Relaxed structures from a DFT study of CHNH2 adsorbed on Al-terminated θ-CuAl2(001)

They can include metastable forms and reference structures, such as a clean host or a free molecule. Learned potentials proposed many of the starting structures, and made any amorphous part.

A slab (Al64CCu24H3N), relaxed in rev-vdW-DF2 with the first 48 atoms held:
93
Lattice="12.0884 0 0 0 12.0884 0 0 0 22.5" pbc="T T F"
Al 3.979 0.957 6
Al 10.023 0.957 6
Al 0.957 2.065 6
Al 7.001 2.065 6
Al 5.088 3.979 6
Al 11.132 3.979 6
Al 2.065 5.088 6
Al 8.11 5.088 6
Al 3.979 7.001 6
Al 10.023 7.001 6
Al 0.957 8.11 6
Al 7.001 8.11 6
Al 5.088 10.023 6
Al 11.132 10.023 6
Al 2.065 11.132 6
Al 8.11 11.132 6
Cu 0 0 7.218
Cu 6.044 0 7.218
Cu 3.022 3.022 7.218
Cu 9.066 3.022 7.218
Cu 0 6.044 7.218
Cu 6.044 6.044 7.218
Cu 3.022 9.066 7.218
Cu 9.066 9.066 7.218
Al 2.065 0.957 8.435
Al 8.11 0.957 8.435
Al 5.088 2.065 8.435
Al 11.132 2.065 8.435
Al 0.957 3.979 8.435
Al 7.001 3.979 8.435
Al 3.979 5.088 8.435
Al 10.023 5.088 8.435
Al 2.065 7.001 8.435
Al 8.11 7.001 8.435
Al 5.088 8.11 8.435
Al 11.132 8.11 8.435
Al 0.957 10.023 8.435
Al 7.001 10.023 8.435
Al 3.979 11.132 8.435
Al 10.023 11.132 8.435
Cu 0 0 9.653
Cu 6.044 0 9.653
Cu 3.022 3.022 9.653
Cu 9.066 3.022 9.653
Cu 0 6.044 9.653
Cu 6.044 6.044 9.653
Cu 3.022 9.066 9.653
Cu 9.066 9.066 9.653
Al 3.954 0.933 10.846
Al 10.022 0.933 10.819
Al 0.963 2.066 10.799
Al 7.002 2.08 10.823
Al 5.102 3.98 10.824
Al 11.156 3.965 10.823
Al 2.074 5.1 10.818
Al 8.127 5.104 10.806
Al 3.955 7 10.819
Al 10.025 7.003 10.841
Al 0.945 8.124 10.809
Al 6.988 8.133 10.823
Al 5.09 10.028 10.8
Al 11.147 10.011 10.809
Al 8.122 11.139 10.818
Al 2.069 11.136 10.889
Cu 6.049 0.027 12.134
Cu 3.05 3.026 12.135
Cu 9.09 3.008 12.12
Cu 12.08 6.048 12.128
Cu 6.03 6.067 12.12
Cu 3.007 9.085 12.115
Cu 9.07 9.056 12.128
Cu 0.017 12.074 12.114
Al 8.193 0.894 13.092
Al 11.183 2.086 13.097
Al 5.21 2.187 13.064
Al 0.947 3.962 13.109
Al 7.052 4.03 13.138
Al 9.986 5.11 13.1
Al 3.916 5.171 13.093
Al 2.046 7.024 13.132
Al 8.131 6.963 13.1
Al 5.105 8.161 13.099
Al 11.232 8.209 13.089
Al 6.982 10.01 13.108
Al 4.079 11.08 13.142
Al 10.045 11.11 13.131
Al 1.995 1.075 13.156
Al 0.984 10.053 13.254
C 2.81 11.888 14.494
N 1.792 10.86 14.939
H 3.295 0.276 15.363
H 2.229 10.122 15.509
H 1.058 11.286 15.52

A slab (Al64CCu24H3N), relaxed in rev-vdW-DF2 with the first 48 atoms held:
93
Lattice="12.0884 0 0 0 12.0884 0 0 0 22.5" pbc="T T F"
Al 3.979 0.957 6
Al 10.023 0.957 6
Al 0.957 2.065 6
Al 7.001 2.065 6
Al 5.088 3.979 6
Al 11.132 3.979 6
Al 2.065 5.088 6
Al 8.11 5.088 6
Al 3.979 7.001 6
Al 10.023 7.001 6
Al 0.957 8.11 6
Al 7.001 8.11 6
Al 5.088 10.023 6
Al 11.132 10.023 6
Al 2.065 11.132 6
Al 8.11 11.132 6
Cu 0 0 7.218
Cu 6.044 0 7.218
Cu 3.022 3.022 7.218
Cu 9.066 3.022 7.218
Cu 0 6.044 7.218
Cu 6.044 6.044 7.218
Cu 3.022 9.066 7.218
Cu 9.066 9.066 7.218
Al 2.065 0.957 8.435
Al 8.11 0.957 8.435
Al 5.088 2.065 8.435
Al 11.132 2.065 8.435
Al 0.957 3.979 8.435
Al 7.001 3.979 8.435
Al 3.979 5.088 8.435
Al 10.023 5.088 8.435
Al 2.065 7.001 8.435
Al 8.11 7.001 8.435
Al 5.088 8.11 8.435
Al 11.132 8.11 8.435
Al 0.957 10.023 8.435
Al 7.001 10.023 8.435
Al 3.979 11.132 8.435
Al 10.023 11.132 8.435
Cu 0 0 9.653
Cu 6.044 0 9.653
Cu 3.022 3.022 9.653
Cu 9.066 3.022 9.653
Cu 0 6.044 9.653
Cu 6.044 6.044 9.653
Cu 3.022 9.066 9.653
Cu 9.066 9.066 9.653
Al 0.924 2.108 10.74
Al 9.999 0.929 10.807
Al 6.981 2.075 10.827
Al 5.092 3.977 10.83
Al 11.127 4.002 10.824
Al 2.07 5.11 10.811
Al 8.13 5.113 10.806
Al 3.964 6.991 10.806
Al 0.953 8.135 10.788
Al 7.001 8.13 10.819
Al 5.1 10.022 10.81
Al 11.154 10.03 10.796
Al 8.109 11.13 10.824
Al 3.931 0.931 10.853
Al 10.034 7.017 10.874
Al 2.048 11.126 10.873
Cu 0.009 0.012 12.116
Cu 3.021 3.033 12.14
Cu 9.053 3.021 12.114
Cu 6.037 6.063 12.113
Cu 3.03 9.054 12.075
Cu 9.112 9.061 12.146
Cu 6.012 0.007 12.154
Cu 12.071 6.109 12.153
Al 8.157 0.9 13.097
Al 11.102 2.114 13.077
Al 5.169 2.166 13.084
Al 0.902 4.028 13.092
Al 7.011 4.014 13.128
Al 9.972 5.116 13.121
Al 3.933 5.165 13.101
Al 2.073 7.03 13.128
Al 8.125 6.977 13.114
Al 5.114 8.156 13.093
Al 11.402 8.399 13.07
Al 6.994 9.992 13.118
Al 3.944 11.143 13.09
Al 10.03 11.142 13.127
Al 1.684 1.354 13.265
Al 1.224 10.267 13.421
C 2.587 11.26 14.599
N 2.162 0.564 15.029
H 2.925 1.073 15.497
H 2.939 10.685 15.475
H 1.371 0.536 15.687
